Relaxed structures from a DFT study of Ag at the coincidence interface of Cu(001) with TiN(001)

They can include metastable forms and reference structures, such as a clean host or a free molecule. Learned potentials proposed many of the starting structures, and made any amorphous part.

A periodic cell (AgCu104N36Ti36), relaxed in r2SCAN with the first 31 atoms held:
177
Lattice="-7.5849 5.0566 0 -5.0566 -7.5849 0 3.7924 -2.5283 23.6599" pbc="T T T"
Ti -2.956 -7.203 19.231
Ti -5.434 -5.484 19.231
N -3.381 -5.057 19.236
Ti -1.305 -4.626 19.229
Ti -8.009 -3.838 19.235
Ti -3.754 -2.96 19.229
N -1.678 -2.529 19.236
Ti 0.374 -2.102 19.231
N 2.525 -1.682 19.234
Ti -2.104 -0.383 19.231
N -0.001 -0.001 19.191
Ti -4.635 1.309 19.235
N -2.529 1.681 19.234
N -0.866 -6.723 19.313
N 0.861 -4.191 19.315
N -5.921 -3.395 19.315
Ti -6.322 -1.265 19.269
N -4.193 -0.863 19.313
Cu -1.182 -6.408 21.412
Cu 1.172 -3.877 21.412
Cu -6.232 -3.709 21.412
Cu -3.877 -1.178 21.412
Cu -6.346 -6.317 21.674
Cu -3.788 -6.297 21.678
Cu -1.272 -1.289 21.678
Cu 1.286 -1.269 21.674
Cu -1.25 -8.886 21.751
Cu -3.756 -3.778 21.751
Cu -1.303 -3.808 21.751
Cu -3.809 1.3 21.751
Cu -6.322 -1.265 21.855
Cu -5.061 -6.331 1.539
Cu -10.112 -3.801 1.532
Cu -7.587 -3.792 1.532
Cu -2.524 -3.798 1.55
Cu -7.582 -1.281 1.547
Cu -5.054 -1.257 1.548
Cu -5.048 1.257 1.533
Cu -2.523 1.266 1.532
Cu -7.57 3.794 1.539
Cu -5.045 -3.807 1.555
Cu -10.097 -1.262 1.556
Cu -2.536 -1.276 1.556
Cu -7.588 1.269 1.556
Cu -6.321 -5.064 3.315
Cu -3.785 -5.072 3.338
Cu -11.362 -2.532 3.329
Cu -8.852 -2.547 3.339
Cu -6.318 -2.538 3.326
Cu -3.788 -2.535 3.338
Cu -1.255 -2.527 3.336
Cu -8.84 -0.01 3.341
Cu -6.315 -0.003 3.327
Cu -3.778 0.007 3.333
Cu -1.26 -0.009 3.323
Cu -6.306 2.527 3.318
Cu -3.787 2.525 3.319
Cu -5.062 -6.329 5.1
Cu -10.104 -3.825 5.138
Cu -7.581 -3.824 5.115
Cu -5.068 -3.816 5.099
Cu -2.517 -3.8 5.109
Cu -10.114 -1.289 5.138
Cu -7.58 -1.282 5.104
Cu -5.05 -1.267 5.091
Cu -2.505 -1.257 5.12
Cu 0.03 -1.266 5.103
Cu -7.556 1.273 5.102
Cu -5.044 1.28 5.107
Cu -2.513 1.281 5.116
Cu -3.797 -2.554 6.845
Cu -3.791 0.027 6.839
Cu -3.812 -7.653 6.913
Cu -3.849 -5.086 6.878
Cu -8.827 -2.588 6.881
Cu -6.305 -2.559 6.865
Cu -1.187 -2.497 6.878
Cu -8.814 0.021 6.853
Cu -6.306 0.006 6.868
Cu -1.233 0.065 6.894
Cu -6.334 -5.066 6.982
Cu -6.284 2.501 6.975
Cu -3.76 2.496 6.992
Cu -2.523 -6.38 8.482
Cu -2.506 -3.782 8.508
Cu -2.526 -1.15 8.473
Cu -5.053 -1.395 8.611
Cu -7.557 -1.178 8.594
Cu -7.511 -3.696 8.7
Cu -5.012 1.061 8.695
Cu -5.081 -6.343 8.78
Cu -5.005 -3.86 8.814
Cu -0.023 -1.237 8.773
Cu -7.584 1.326 8.826
Ag -10.057 -4.005 9.192
Cu -2.591 1.479 9.192
Cu -3.339 -5.115 10.263
Cu -1.724 -2.42 10.263
Cu -6.327 -2.487 10.43
Cu -8.856 -1.943 10.403
Cu -3.741 -0.533 10.386
Cu -6.307 -0.063 10.432
Cu -1.281 -0.079 10.584
Cu -3.808 -7.415 10.667
Cu -5.678 -5.235 10.96
Cu -1.061 -4.608 11.004
Cu -3.991 -2.931 11.006
Cu 0.589 -2.33 10.987
Cu -8.001 -4.145 11.059
Cu -4.622 1.596 11.065
N -2.974 -7.171 12.959
N -5.496 -5.466 12.988
Ti -3.372 -5.098 12.953
N -1.26 -4.641 12.99
Ti -10.129 -4.138 13.003
N -8.021 -3.791 13.016
Ti -5.92 -3.345 13.022
N -3.806 -2.943 12.99
Ti -1.7 -2.486 12.957
N 0.426 -2.116 12.992
Ti -8.376 -1.676 12.983
N -6.325 -1.262 13.024
Ti -4.268 -0.845 12.983
N -2.098 -0.415 12.976
Ti -0.019 0 13.005
Ti -6.729 0.818 13.025
N -4.632 1.265 13.019
Ti -2.52 1.612 13.004
N -3.374 -5.057 15.017
N -1.693 -2.529 15.019
N -0.005 0 15.031
N -2.531 1.683 15.037
N -5.063 3.376 15.035
Ti -2.945 -7.151 15.08
Ti -5.479 -5.469 15.069
Ti -1.277 -4.631 15.066
Ti -8.015 -3.798 15.073
N -5.904 -3.371 15.062
Ti -3.79 -2.955 15.066
Ti 0.414 -2.113 15.068
N -8.431 -1.682 15.052
Ti -6.325 -1.263 15.12
N -4.221 -0.846 15.053
Ti -2.123 -0.432 15.088
N -6.746 0.843 15.063
Ti -4.636 1.273 15.075
Ti -2.535 -9.262 17.159
N -2.95 -7.164 17.191
Ti -0.84 -6.74 17.189
N -5.477 -5.476 17.186
Ti -3.367 -5.066 17.159
N -1.266 -4.634 17.189
Ti 0.839 -4.221 17.185
N -8.006 -3.791 17.198
Ti -5.902 -3.364 17.186
N -3.796 -2.951 17.189
Ti -1.695 -2.52 17.16
N 0.415 -2.109 17.186
N -6.323 -1.264 17.238
Ti -4.222 -0.846 17.189
N -2.113 -0.421 17.194
Ti -0.003 0 17.156
N -4.641 1.264 17.199
Ti -2.527 1.676 17.159
Cu -2.511 -7.562 23.391
Cu 0.005 -7.613 23.429
Cu -2.505 -5.089 23.433
Cu -0.025 -5.062 23.429
Cu -7.549 -5.036 23.427
Cu -5.079 -5.044 23.392
Cu 2.494 -2.554 23.428
Cu -5.03 -2.527 23.428
Cu -2.55 -2.502 23.435
Cu 0.024 -2.546 23.392
Cu -5.058 0.022 23.43
Cu -2.544 -0.028 23.391
Cu 0.001 -0.002 23.415

A periodic cell (AgCu104N36Ti36), relaxed in r2SCAN with the first 31 atoms held:
177
Lattice="-7.5849 5.0566 0 -5.0566 -7.5849 0 3.7924 -2.5283 23.6599" pbc="T T T"
Ti -2.956 -7.203 19.231
Ti -5.434 -5.484 19.231
N -3.381 -5.057 19.236
Ti -1.305 -4.626 19.229
Ti -8.009 -3.838 19.235
Ti -3.754 -2.96 19.229
N -1.678 -2.529 19.236
Ti 0.374 -2.102 19.231
N 2.525 -1.682 19.234
Ti -2.104 -0.383 19.231
N -0.001 -0.001 19.191
Ti -4.635 1.309 19.235
N -2.529 1.681 19.234
N -0.866 -6.723 19.313
N 0.861 -4.191 19.315
N -5.921 -3.395 19.315
Ti -6.322 -1.265 19.269
N -4.193 -0.863 19.313
Cu -1.182 -6.408 21.412
Cu 1.172 -3.877 21.412
Cu -6.232 -3.709 21.412
Cu -3.877 -1.178 21.412
Cu -6.346 -6.317 21.674
Cu -3.788 -6.297 21.678
Cu -1.272 -1.289 21.678
Cu 1.286 -1.269 21.674
Cu -1.25 -8.886 21.751
Cu -3.756 -3.778 21.751
Cu -1.303 -3.808 21.751
Cu -3.809 1.3 21.751
Cu -6.322 -1.265 21.855
Cu -5.077 -6.33 1.534
Cu -10.125 -3.801 1.528
Cu -7.599 -3.792 1.529
Cu -2.538 -3.795 1.549
Cu -7.592 -1.279 1.544
Cu -5.065 -1.255 1.546
Cu -5.061 1.256 1.529
Cu -2.536 1.265 1.527
Cu -7.586 3.795 1.535
Cu -5.058 -3.805 1.554
Cu -10.111 -1.26 1.553
Cu -2.55 -1.274 1.553
Cu -7.601 1.272 1.553
Cu -6.342 -5.066 3.311
Cu -3.808 -5.071 3.333
Cu -11.388 -2.53 3.32
Cu -8.87 -2.545 3.325
Cu -6.333 -2.535 3.324
Cu -3.807 -2.529 3.339
Cu -1.278 -2.522 3.333
Cu -8.858 -0.005 3.333
Cu -6.33 -0.001 3.324
Cu -3.796 0.008 3.333
Cu -1.284 -0.008 3.322
Cu -6.327 2.528 3.311
Cu -3.805 2.521 3.311
Cu -5.097 -6.334 5.099
Cu -10.131 -3.821 5.111
Cu -7.61 -3.826 5.097
Cu -5.095 -3.819 5.092
Cu -2.542 -3.799 5.099
Cu -10.14 -1.287 5.115
Cu -7.603 -1.279 5.089
Cu -5.069 -1.256 5.101
Cu -0.002 -1.266 5.099
Cu -2.532 -1.25 5.132
Cu -7.581 1.278 5.092
Cu -5.065 1.285 5.105
Cu -2.541 1.282 5.124
Cu -6.352 -2.566 6.845
Cu -3.831 -2.566 6.833
Cu -8.855 0.005 6.836
Cu -6.348 0.025 6.849
Cu -3.833 -7.652 6.88
Cu -3.874 -5.098 6.864
Cu -8.858 -2.587 6.857
Cu -1.212 -2.511 6.875
Cu -3.815 0.058 6.874
Cu -1.265 0.056 6.923
Cu -6.374 -5.059 6.977
Cu -6.3 2.527 6.968
Cu -3.818 2.539 6.99
Cu -2.548 -6.446 8.473
Cu -2.55 -3.824 8.5
Cu -5.125 -1.358 8.531
Cu -2.57 -1.224 8.471
Cu -7.598 -1.173 8.586
Cu -5.076 -6.318 8.748
Cu -7.584 -3.674 8.704
Cu 0.054 -1.258 8.747
Cu -5.107 1.153 8.692
Cu -5.033 -3.836 8.79
Cu -7.633 1.308 8.784
Cu -2.689 1.485 9.018
Cu -10.008 -4.034 9.174
Cu -1.68 -2.501 10.233
Cu -3.355 -5.18 10.261
Cu -3.894 -0.573 10.336
Cu -6.316 -2.465 10.417
Cu -8.88 -2.01 10.375
Cu -6.345 -0.03 10.411
Cu -3.729 -7.538 10.547
Ag -1.361 -0.018 10.615
Cu -5.673 -5.078 10.938
Cu 0.663 -2.393 10.929
Cu -1.084 -4.673 11.009
Cu -8.019 -4.147 11.047
Cu -3.96 -2.963 10.997
Cu -4.594 1.61 11.039
Ti -5.024 -7.584 13.032
N -2.957 -7.169 12.978
N -5.478 -5.469 12.979
Ti -3.366 -5.095 12.959
N -1.249 -4.641 12.991
Ti -10.12 -4.146 13
N -8.008 -3.792 13.014
Ti -5.909 -3.335 13.025
N -3.791 -2.939 12.989
Ti -1.682 -2.49 12.964
N 0.439 -2.116 12.971
Ti -8.379 -1.685 12.985
N -6.314 -1.265 13.023
Ti -4.254 -0.846 12.978
N -2.088 -0.417 13.007
Ti -6.717 0.816 13.017
N -4.614 1.263 13.008
Ti -2.504 1.628 13.022
N -5.049 -7.586 15.036
N -7.577 -5.9 15.042
N -3.364 -5.055 15.02
N -10.111 -4.212 15.035
N -1.681 -2.53 15.02
Ti -2.93 -7.152 15.089
Ti -5.468 -5.465 15.071
Ti -1.269 -4.634 15.065
Ti -8.008 -3.796 15.075
N -5.895 -3.37 15.064
Ti -3.78 -2.949 15.067
Ti 0.426 -2.119 15.067
N -8.421 -1.683 15.053
Ti -6.317 -1.261 15.119
N -4.213 -0.845 15.052
Ti -2.115 -0.432 15.093
N -6.737 0.842 15.06
Ti -4.627 1.268 15.072
Ti -2.532 -9.265 17.16
N -2.945 -7.164 17.195
Ti -0.836 -6.74 17.189
N -5.473 -5.475 17.189
Ti -3.365 -5.064 17.16
N -1.261 -4.634 17.189
Ti 0.845 -4.22 17.185
N -8.002 -3.791 17.2
Ti -5.897 -3.363 17.186
N -3.792 -2.95 17.19
Ti -1.69 -2.521 17.16
N 0.419 -2.11 17.187
N -6.32 -1.264 17.237
Ti -4.219 -0.846 17.191
N -2.109 -0.422 17.197
Ti 0.003 -0.002 17.154
N -4.637 1.264 17.198
Ti -2.523 1.678 17.158
Cu -2.517 -7.562 23.389
Cu -0.002 -7.611 23.428
Cu -2.511 -5.088 23.433
Cu -0.032 -5.063 23.426
Cu -7.556 -5.036 23.427
Cu -5.085 -5.043 23.39
Cu 2.487 -2.555 23.424
Cu -5.037 -2.527 23.428
Cu -2.557 -2.5 23.432
Cu 0.017 -2.545 23.39
Cu -5.066 0.023 23.428
Cu -2.55 -0.027 23.389
Cu -0.006 -0.002 23.414

A periodic cell (AgCu104N36Ti36), relaxed in r2SCAN with the first 31 atoms held:
177
Lattice="-7.5849 5.0566 0 -5.0566 -7.5849 0 3.7924 -2.5283 23.6599" pbc="T T T"
Ti -2.956 -7.203 19.231
Ti -5.434 -5.484 19.231
N -3.381 -5.057 19.236
Ti -1.305 -4.626 19.229
Ti -8.009 -3.838 19.235
Ti -3.754 -2.96 19.229
N -1.678 -2.529 19.236
Ti 0.374 -2.102 19.231
N 2.525 -1.682 19.234
Ti -2.104 -0.383 19.231
N -0.001 -0.001 19.191
Ti -4.635 1.309 19.235
N -2.529 1.681 19.234
N -0.866 -6.723 19.313
N 0.861 -4.191 19.315
N -5.921 -3.395 19.315
Ti -6.322 -1.265 19.269
N -4.193 -0.863 19.313
Cu -1.182 -6.408 21.412
Cu 1.172 -3.877 21.412
Cu -6.232 -3.709 21.412
Cu -3.877 -1.178 21.412
Cu -6.346 -6.317 21.674
Cu -3.788 -6.297 21.678
Cu -1.272 -1.289 21.678
Cu 1.286 -1.269 21.674
Cu -1.25 -8.886 21.751
Cu -3.756 -3.778 21.751
Cu -1.303 -3.808 21.751
Cu -3.809 1.3 21.751
Cu -6.322 -1.265 21.855
Cu -5.053 -6.337 1.538
Cu -10.102 -3.809 1.53
Cu -7.576 -3.799 1.532
Cu -2.514 -3.804 1.549
Cu -7.569 -1.289 1.545
Cu -5.045 -1.265 1.547
Cu -5.039 1.247 1.53
Cu -2.514 1.258 1.53
Cu -7.562 3.786 1.536
Cu -5.036 -3.812 1.554
Cu -10.086 -1.268 1.555
Cu -2.527 -1.283 1.555
Cu -7.578 1.26 1.554
Cu -6.308 -5.073 3.313
Cu -3.771 -5.08 3.332
Cu -8.833 -2.556 3.334
Cu -11.351 -2.543 3.321
Cu -6.301 -2.547 3.332
Cu -3.774 -2.542 3.338
Cu -1.241 -2.538 3.334
Cu -8.82 -0.02 3.339
Cu -6.3 -0.016 3.329
Cu -3.766 -0.006 3.332
Cu -1.249 -0.02 3.321
Cu -6.295 2.51 3.312
Cu -3.773 2.511 3.314
Cu -5.045 -6.341 5.089
Cu -10.091 -3.843 5.112
Cu -7.564 -3.839 5.11
Cu -5.046 -3.83 5.099
Cu -2.496 -3.813 5.1
Cu -10.095 -1.299 5.118
Cu -7.556 -1.293 5.113
Cu -5.025 -1.278 5.105
Cu -2.487 -1.271 5.124
Cu 0.046 -1.287 5.095
Cu -7.535 1.256 5.108
Cu -5.027 1.264 5.107
Cu -2.503 1.267 5.114
Cu -8.829 -2.611 6.848
Cu -3.753 -2.578 6.847
Cu -3.78 -7.671 6.883
Cu -3.814 -5.112 6.87
Cu -6.271 -2.588 6.869
Cu -1.16 -2.526 6.884
Cu -8.813 0.005 6.857
Cu -6.273 0 6.881
Cu -3.764 0.026 6.86
Cu -1.196 0.039 6.875
Cu -6.333 -5.093 6.966
Cu -6.248 2.5 6.985
Cu -3.774 2.493 6.994
Cu -2.508 -6.452 8.487
Cu -7.54 -1.255 8.512
Cu -2.46 -1.164 8.458
Cu -2.494 -3.809 8.559
Cu -4.972 -1.414 8.617
Cu -5.052 -6.374 8.743
Cu -4.992 -3.905 8.74
Cu -7.599 -3.74 8.663
Cu -4.999 1.122 8.705
Cu 0.11 -1.27 8.755
Cu -7.59 1.297 8.801
Cu -10.004 -4.043 9.194
Cu -2.562 1.458 9.159
Cu -3.419 -5.186 10.243
Cu -6.284 -2.693 10.347
Cu -1.648 -2.385 10.257
Cu -8.806 -1.978 10.365
Cu -3.615 -0.506 10.396
Ag -6.337 -0.185 10.535
Cu -1.162 -0.068 10.514
Cu -3.685 -7.523 10.605
Cu -5.729 -5.223 10.935
Cu -1.217 -4.6 11.016
Cu -8.056 -4.154 11.046
Cu -3.927 -2.935 10.971
Cu 0.659 -2.321 10.967
Cu -4.594 1.628 11.053
N -2.976 -7.164 12.966
N -5.499 -5.464 12.973
Ti -3.384 -5.093 12.957
N -1.267 -4.632 12.999
Ti -10.129 -4.136 13.008
N -8.028 -3.781 13.009
Ti -5.922 -3.336 13.007
N -3.816 -2.935 12.979
Ti -1.709 -2.474 12.959
N 0.421 -2.115 12.987
Ti -8.394 -1.671 12.983
N -6.33 -1.253 13.035
Ti -4.268 -0.838 12.998
N -2.109 -0.412 12.989
Ti -0.013 0 12.989
N -4.64 1.27 13.02
Ti -2.522 1.611 13.001
Ti -6.75 0.852 13.072
N -3.381 -5.053 15.016
N -10.123 -4.205 15.039
N -1.699 -2.523 15.022
N -0.009 0.005 15.025
N -2.533 1.688 15.034
Ti -2.948 -7.149 15.081
Ti -5.485 -5.468 15.064
Ti -1.29 -4.629 15.072
Ti -8.015 -3.791 15.07
N -5.908 -3.369 15.056
Ti -3.798 -2.949 15.066
Ti 0.406 -2.098 15.075
N -8.436 -1.678 15.053
Ti -6.332 -1.264 15.122
N -4.225 -0.841 15.057
Ti -2.124 -0.426 15.089
N -6.752 0.85 15.078
Ti -4.632 1.279 15.078
Ti -2.536 -9.259 17.16
N -2.952 -7.162 17.191
Ti -0.842 -6.739 17.19
N -5.479 -5.474 17.184
Ti -3.372 -5.063 17.158
N -1.269 -4.632 17.191
Ti 0.837 -4.218 17.183
N -8.007 -3.79 17.198
Ti -5.904 -3.363 17.186
N -3.799 -2.949 17.189
Ti -1.698 -2.517 17.162
N 0.413 -2.105 17.189
N -6.326 -1.263 17.239
Ti -4.224 -0.845 17.189
N -2.114 -0.419 17.195
Ti -0.004 0.001 17.156
N -4.642 1.267 17.201
Ti -2.527 1.679 17.159
Cu -2.507 -7.566 23.391
Cu 0.01 -7.617 23.429
Cu -2.499 -5.094 23.43
Cu -0.02 -5.065 23.428
Cu -7.544 -5.039 23.428
Cu -5.074 -5.048 23.392
Cu 2.498 -2.558 23.428
Cu -5.025 -2.531 23.427
Cu -2.544 -2.506 23.434
Cu 0.029 -2.55 23.39
Cu -5.053 0.017 23.429
Cu -2.539 -0.031 23.39
Cu 0.006 -0.006 23.415

A periodic cell (AgCu104N36Ti36), relaxed in r2SCAN with the first 31 atoms held:
177
Lattice="-7.5849 5.0566 0 -5.0566 -7.5849 0 3.7924 -2.5283 23.6599" pbc="T T T"
Ti -2.956 -7.203 19.231
Ti -5.434 -5.484 19.231
N -3.381 -5.057 19.236
Ti -1.305 -4.626 19.229
Ti -8.009 -3.838 19.235
Ti -3.754 -2.96 19.229
N -1.678 -2.529 19.236
Ti 0.374 -2.102 19.231
N 2.525 -1.682 19.234
Ti -2.104 -0.383 19.231
N -0.001 -0.001 19.191
Ti -4.635 1.309 19.235
N -2.529 1.681 19.234
N -0.866 -6.723 19.313
N 0.861 -4.191 19.315
N -5.921 -3.395 19.315
Ti -6.322 -1.265 19.269
N -4.193 -0.863 19.313
Cu -1.182 -6.408 21.412
Cu 1.172 -3.877 21.412
Cu -6.232 -3.709 21.412
Cu -3.877 -1.178 21.412
Cu -6.346 -6.317 21.674
Cu -3.788 -6.297 21.678
Cu -1.272 -1.289 21.678
Cu 1.286 -1.269 21.674
Cu -1.25 -8.886 21.751
Cu -3.756 -3.778 21.751
Cu -1.303 -3.808 21.751
Cu -3.809 1.3 21.751
Cu -6.322 -1.265 21.855
Cu -5.046 -6.336 1.538
Cu -10.097 -3.808 1.531
Cu -7.571 -3.798 1.53
Cu -2.506 -3.804 1.55
Cu -7.565 -1.287 1.545
Cu -5.038 -1.264 1.548
Cu -5.033 1.249 1.531
Cu -2.508 1.259 1.529
Cu -7.555 3.786 1.537
Cu -5.029 -3.813 1.554
Cu -10.079 -1.266 1.555
Cu -2.519 -1.284 1.556
Cu -7.572 1.262 1.555
Cu -8.82 -5.071 3.313
Cu -6.3 -5.072 3.312
Cu -3.761 -5.077 3.335
Cu -8.825 -2.554 3.333
Cu -11.341 -2.54 3.32
Cu -6.294 -2.548 3.327
Cu -3.762 -2.546 3.338
Cu -1.229 -2.54 3.34
Cu -8.812 -0.016 3.345
Cu -6.293 -0.014 3.328
Cu -3.756 -0.004 3.329
Cu -1.238 -0.019 3.319
Cu -6.286 2.512 3.316
Cu -5.036 -6.34 5.09
Cu -10.075 -3.837 5.114
Cu -7.555 -3.837 5.114
Cu -5.039 -3.828 5.1
Cu -2.483 -3.811 5.115
Cu -10.083 -1.298 5.119
Cu -7.543 -1.297 5.11
Cu -5.017 -1.28 5.089
Cu -2.473 -1.268 5.116
Cu 0.063 -1.278 5.097
Cu -7.517 1.255 5.122
Cu -5.011 1.263 5.104
Cu -2.488 1.266 5.114
Cu -3.767 -2.552 6.842
Cu -3.762 -7.654 6.89
Cu -3.808 -5.108 6.867
Cu -8.818 -2.606 6.861
Cu -6.266 -2.588 6.878
Cu -1.148 -2.504 6.871
Cu -8.785 -0.019 6.859
Cu -6.232 -0.026 6.876
Cu -3.741 0.009 6.851
Cu -1.185 0.048 6.893
Cu -6.318 -5.089 6.968
Cu -6.209 2.516 6.974
Cu -3.758 2.479 6.991
Cu -2.485 -6.43 8.508
Cu -2.51 -3.78 8.495
Cu -2.455 -1.168 8.485
Cu -7.486 -1.288 8.573
Cu -7.62 -3.765 8.659
Cu -4.974 -1.425 8.676
Cu -4.893 1.064 8.736
Cu -5.015 -6.348 8.766
Cu -5.003 -3.896 8.756
Cu 0.111 -1.206 8.758
Ag -7.474 1.271 8.935
Cu -2.487 1.438 9.147
Cu -10.041 -4.065 9.231
Cu -3.354 -5.094 10.25
Cu -1.728 -2.441 10.304
Cu -6.345 -2.703 10.364
Cu -8.796 -2.032 10.372
Cu -3.625 -0.469 10.417
Cu -1.154 -0.106 10.536
Cu -3.663 -7.433 10.647
Cu -6.222 -0.338 10.596
Cu -5.692 -5.242 10.949
Cu -8.088 -4.245 11.022
Cu -4.013 -2.888 10.984
Cu 0.589 -2.167 11.037
Cu -1.094 -4.691 11.054
Cu -4.754 1.587 11.07
N -2.984 -7.161 12.964
N -5.505 -5.465 12.978
Ti -3.387 -5.089 12.954
N -1.273 -4.632 13.004
Ti -10.127 -4.133 13.007
N -8.036 -3.789 12.997
Ti -5.937 -3.339 13.005
N -3.822 -2.933 12.982
Ti -1.72 -2.473 12.962
N 0.411 -2.11 13.012
Ti -8.395 -1.68 12.982
N -6.336 -1.25 13.013
Ti -4.281 -0.836 12.993
N -2.119 -0.41 12.989
Ti -0.022 0.012 12.998
Ti -6.75 0.839 13.037
N -4.65 1.273 13.027
Ti -2.535 1.609 13.002
N -3.385 -5.052 15.016
N -1.705 -2.523 15.024
N -0.014 0.006 15.03
N -2.539 1.688 15.035
N -5.07 3.381 15.039
Ti -2.952 -7.146 15.082
Ti -5.489 -5.465 15.065
Ti -1.289 -4.627 15.069
Ti -8.019 -3.794 15.072
N -5.914 -3.368 15.055
Ti -3.804 -2.951 15.066
Ti 0.403 -2.103 15.072
N -8.439 -1.679 15.051
Ti -6.336 -1.261 15.116
N -4.232 -0.84 15.056
Ti -2.132 -0.426 15.091
N -6.756 0.848 15.067
Ti -4.646 1.28 15.078
Ti -2.537 -9.259 17.16
N -2.954 -7.162 17.191
Ti -0.844 -6.739 17.188
N -5.481 -5.473 17.184
Ti -3.372 -5.063 17.159
N -1.27 -4.632 17.19
Ti 0.835 -4.219 17.187
N -8.009 -3.79 17.197
Ti -5.907 -3.362 17.185
N -3.802 -2.949 17.189
Ti -1.701 -2.517 17.163
N 0.411 -2.106 17.188
N -6.328 -1.263 17.235
Ti -4.226 -0.845 17.189
N -2.117 -0.419 17.196
Ti -0.006 0.002 17.157
N -4.645 1.266 17.2
Ti -2.53 1.679 17.159
Cu -2.503 -7.565 23.391
Cu 0.014 -7.617 23.429
Cu -2.496 -5.093 23.43
Cu -0.017 -5.065 23.429
Cu -7.541 -5.038 23.427
Cu -5.071 -5.048 23.392
Cu 2.502 -2.557 23.429
Cu -5.022 -2.529 23.426
Cu -2.541 -2.506 23.434
Cu 0.032 -2.55 23.391
Cu -5.05 0.017 23.429
Cu -2.537 -0.031 23.39
Cu 0.008 -0.006 23.415
